Relaxed surfaces of MgHfO3 (R-3)

Miller indices refer to the conventional cell with roughly a = 5.4 Å, c = 14.0 Å. A slab's termination, or an adsorbate's site, needn't be the most stable one. Unless it was free, the lattice is the bulk crystal's, which may come from another functional.

A (01-12) slab (6 Hf, 6 Mg and 18 O atoms), relaxed in r2SCAN:
30
Lattice="5.3029 0 0 0 5.6149 0 0 0 25.0511" pbc="T T F"
O 1.771 0.809 7.627
O 0.809 3.628 7.553
Hf 0.144 1.845 7.936
Mg 2.496 4.525 7.993
O 4.197 0.215 8.566
O 3.675 2.958 8.62
Mg 5.256 4.304 9.419
Hf 2.72 1.388 9.451
O 0.799 2.12 9.814
O 1.861 4.996 9.899
O 3.441 1.187 11.338
O 4.481 4.026 11.362
Mg 0.003 2.022 11.725
Hf 2.65 4.808 11.721
O 1.069 0.435 12.549
O 1.582 3.282 12.502
Mg 2.649 1.695 13.326
Hf 0.001 4.524 13.33
O 4.513 2.531 13.713
O 3.473 5.306 13.689
O 1.853 1.597 15.237
O 0.791 4.336 15.152
Hf 5.234 2.329 15.6
Mg 2.698 5.028 15.632
O 4.28 0.759 16.431
O 3.757 3.502 16.485
Hf 2.508 1.872 17.115
Mg 0.155 4.807 17.058
O 0.88 2.908 17.424
O 1.842 0.089 17.498

A (21-34) slab (14 Hf, 14 Mg and 42 O atoms), relaxed in r2SCAN:
70
Lattice="5.6149 0 0 -0.6066 13.1058 0 0 0 26.7774" pbc="T T F"
O 3.784 11.171 7.535
O 4.185 1.274 7.755
Mg 4.176 2.982 8.598
O 0.03 4.167 8.55
Hf 3.931 12.805 8.662
O 2.995 4.516 8.794
Hf 3.657 9.662 8.8
Mg 4.461 5.843 8.98
O 0.703 6.702 9.077
O 3.555 7.684 9.249
O 1.836 9.818 9.468
Hf 1.37 4.788 9.783
O 2.482 12.803 10.039
O 4.68 10.629 10.093
O 0.326 0.156 10.184
Hf 1.647 7.845 10.301
Mg 0.951 11.424 10.312
Mg 1.946 1.421 10.603
O 3.92 2.259 10.635
O 4.929 5.362 10.984
O 1.144 3.168 11.095
O 2.201 6.184 11.365
O 0.156 8.354 11.638
Hf 4.476 0.465 11.687
Mg 4.168 7.02 11.803
Hf 4.848 3.628 11.886
O 2.945 8.742 11.953
Mg 4.488 10.074 12.022
O 0.867 10.976 12.248
O 2.511 0.837 12.492
O 3.698 11.851 12.735
O 5.366 1.668 12.977
O 3.301 3.924 13.232
Hf 1.401 9.104 13.176
Mg 1.709 2.619 13.422
Mg 2.008 5.616 13.355
O 0.417 4.311 13.545
Hf 1.71 12.237 13.601
O 3.966 6.567 13.801
O 5.028 9.49 14.042
O 1.206 7.398 14.285
O 2.244 10.365 14.529
Mg 4.237 11.267 14.756
O 0.166 12.598 14.825
Hf 4.484 4.607 14.892
Mg 5.165 1.215 14.975
Hf 4.856 7.77 15.091
O 2.954 12.986 15.14
O 1.516 2.051 15.412
O 2.573 5.067 15.683
O 4.403 2.873 15.794
O -0.203 5.976 16.142
Mg 1.771 6.814 16.174
Hf 2.071 0.39 16.476
Mg 2.16 9.917 16.465
O 3.391 8.079 16.593
O 0.629 8.538 16.738
O 4.045 10.712 16.684
Hf 2.347 3.447 16.995
O 1.274 11.523 17.309
O 0.162 0.551 17.528
O 3.015 1.533 17.701
Mg 4.872 2.392 17.797
O 0.723 3.718 17.983
Hf 5.068 11.678 17.977
Hf 4.794 8.536 18.115
O 3.688 4.068 18.227
Mg 5.156 5.253 18.18
O 5.147 6.961 19.022
O 4.942 10.17 19.242

A (3-2-12) slab (14 Hf, 14 Mg and 42 O atoms), relaxed in r2SCAN:
70
Lattice="7.7232 0 0 3.2001 8.805 0 0 0 26.4151" pbc="T T F"
O 6.484 4.471 7.327
O 2.883 4.555 7.646
Hf 4.764 5.265 7.894
O 0.925 1.695 8.038
O 4.068 1.662 7.966
Mg 8.115 5.405 8.02
O 4.979 7.157 8.231
Hf 2.499 2.754 8.526
Mg 7.002 2.775 8.461
O 9.857 8.391 8.807
Mg 0.82 0.01 9.03
O 7.78 6.892 9.234
Hf 4.91 0.398 9.284
O 8.382 3.985 9.251
O 5.176 5.015 9.771
O 5.786 2.107 9.973
O 2.977 0.17 10.14
Hf 5.986 6.932 10.175
Mg 9.757 7.059 10.364
O 2.861 3.079 10.484
O 3.991 7.432 10.853
O 0.625 1.635 11.117
Mg 4.694 3.706 11.207
Hf 8.59 3.741 11.215
O 8.833 8.529 11.363
O 9.226 5.624 11.703
Mg 2.62 1.436 11.81
Hf 6.509 1.479 11.883
O 6.721 3.677 11.997
O 6.405 6.687 12.137
O 4.515 2.086 12.523
O 4.254 5.079 12.757
Hf 4.42 7.244 12.83
Mg 8.257 7.279 12.903
O 1.756 3.208 13.074
O 1.885 0.259 13.341
Mg 6.307 4.993 13.513
Hf 2.421 5.028 13.585
O 10.31 7.193 13.658
O 6.85 1.381 13.892
O 8.159 5.585 14.278
O 7.844 8.595 14.418
Hf 4.855 1.988 14.532
Mg 1.021 2.031 14.605
O 5.338 6.649 14.712
O 5.731 3.743 15.053
Hf 5.974 8.532 15.2
Mg 9.871 8.566 15.208
O 3.016 1.832 15.298
O 2.85 4.841 15.562
O 0.78 0.388 15.931
Mg 4.808 5.213 16.051
Hf 8.578 5.34 16.24
O 8.388 3.297 16.275
O 5.578 1.361 16.442
O 9.388 7.258 16.645
Hf 6.454 3.07 17.131
O 6.784 5.38 17.181
O 6.182 8.287 17.165
Mg 2.821 3.457 17.385
O 4.707 3.881 17.608
Hf 1.142 0.714 17.889
Mg 4.362 0.692 17.954
O 1.863 5.115 18.184
O 2.716 1.772 18.378
O 7.297 1.805 18.449
Mg 6.449 6.867 18.395
Hf 9.8 7.008 18.521
O 3.958 7.717 18.769
O 8.08 7.801 19.089

A (20-25) slab (12 Hf, 12 Mg and 36 O atoms), relaxed in r2SCAN:
60
Lattice="5.3029 0 0 -2.6515 12.1325 0 0 0 26.5164" pbc="T T F"
O 0.938 0.08 7.605
O -1.031 9.337 7.754
Hf -0.31 10.999 8.333
Mg 2.588 8.82 8.506
O 3.343 0.963 8.62
O 1.626 10.46 8.991
Hf 5.091 0.275 9.133
O 1.28 7.372 9.217
Mg 2.485 2.447 9.54
O 1.895 4.378 9.492
O 0.623 1.966 10.04
O -1.18 11.18 10.116
Hf 2.547 6.089 10.163
Mg 0.113 3.936 10.339
O 3.456 8.216 10.267
O -0.8 5.691 10.568
Hf -0.015 7.674 10.761
Mg 2.621 10.066 11.071
O 3.688 2.857 11.166
O 1.81 12.038 11.279
O 0.77 9.328 11.648
O 1.572 6.391 11.833
Mg -0.057 11.437 11.827
Hf -0.038 1.567 12.021
O 0.788 3.64 12.247
O 1.817 1.078 12.644
O -1.565 10.249 12.791
Hf 2.631 3.085 12.893
O -0.768 7.333 12.86
Mg 0.001 5.393 12.962
Mg 2.651 6.739 13.554
Hf 0.02 9.048 13.623
O 4.217 1.884 13.725
O 3.419 4.8 13.656
O 0.834 11.055 13.872
O 1.864 8.492 14.269
Hf 2.69 10.566 14.495
Mg 2.709 0.695 14.689
O 1.08 5.741 14.683
O 1.881 2.804 14.869
O 0.841 0.094 15.237
Mg 0.031 2.066 15.446
O -1.037 9.276 15.35
Hf 2.667 4.458 15.755
O 3.452 6.442 15.948
O -0.805 3.917 16.249
Mg 2.538 8.197 16.177
O 3.831 0.952 16.4
Hf 0.105 6.044 16.353
O 2.029 10.167 16.476
O 0.757 7.755 17.024
Mg 0.166 9.685 16.976
O 1.371 4.761 17.299
Hf -2.439 11.858 17.383
O 1.025 1.672 17.526
O -0.691 11.17 17.896
Mg 0.063 3.312 18.01
Hf 2.961 1.134 18.184
O 3.683 2.795 18.763
O 1.714 12.052 18.911

A (01-15) slab (10 Hf, 10 Mg and 30 O atoms), relaxed in r2SCAN:
50
Lattice="5.3029 0 0 2.6515 8.9854 0 0 0 26.742" pbc="T T F"
O 7.679 8.559 7.396
O 0.94 3.054 7.809
Mg 5.434 4.769 8.117
Hf 5.257 1.366 8.207
O 4.466 6.487 8.448
O 3.501 1.881 8.789
Hf 2.738 7.352 8.923
O 1.677 5.575 9.045
Mg 2.556 3.614 9.221
O 0.823 0.332 9.67
O 4.526 4.315 9.892
Mg 2.694 0.845 10.331
O 6.404 8.055 10.255
Hf 5.328 6.37 10.399
O 1.791 2.801 10.898
O 3.515 6.952 11.006
Hf 5.265 3.405 11.524
O 4.243 1.663 11.62
Mg 2.682 8.852 11.594
O 6.081 5.355 11.985
O 1.901 0.456 12.307
Mg 2.66 5.943 12.655
O 3.694 4.149 12.782
Hf 2.623 2.423 12.861
O 7.148 7.859 13.229
O 6.109 3.021 13.513
Hf 5.332 8.457 13.881
O 4.261 6.732 13.96
Mg 5.295 4.938 14.087
O 3.402 1.439 14.435
O 1.874 5.525 14.757
O 1.06 0.233 15.122
Mg 5.272 2.028 15.148
Hf 2.689 7.476 15.218
O 4.439 3.929 15.736
O 6.164 8.08 15.844
Hf 2.627 4.511 16.343
Mg 2.609 1.051 16.411
O 1.55 2.826 16.487
O 3.428 6.566 16.85
O 4.48 1.563 17.072
Mg 5.398 7.267 17.521
O 6.277 5.306 17.697
Hf 5.216 3.529 17.819
O 1.802 0.015 17.953
O 3.488 4.394 18.294
Hf 5.349 0.529 18.535
Mg 2.52 6.112 18.625
O 7.014 7.827 18.933
O 5.578 2.322 19.346
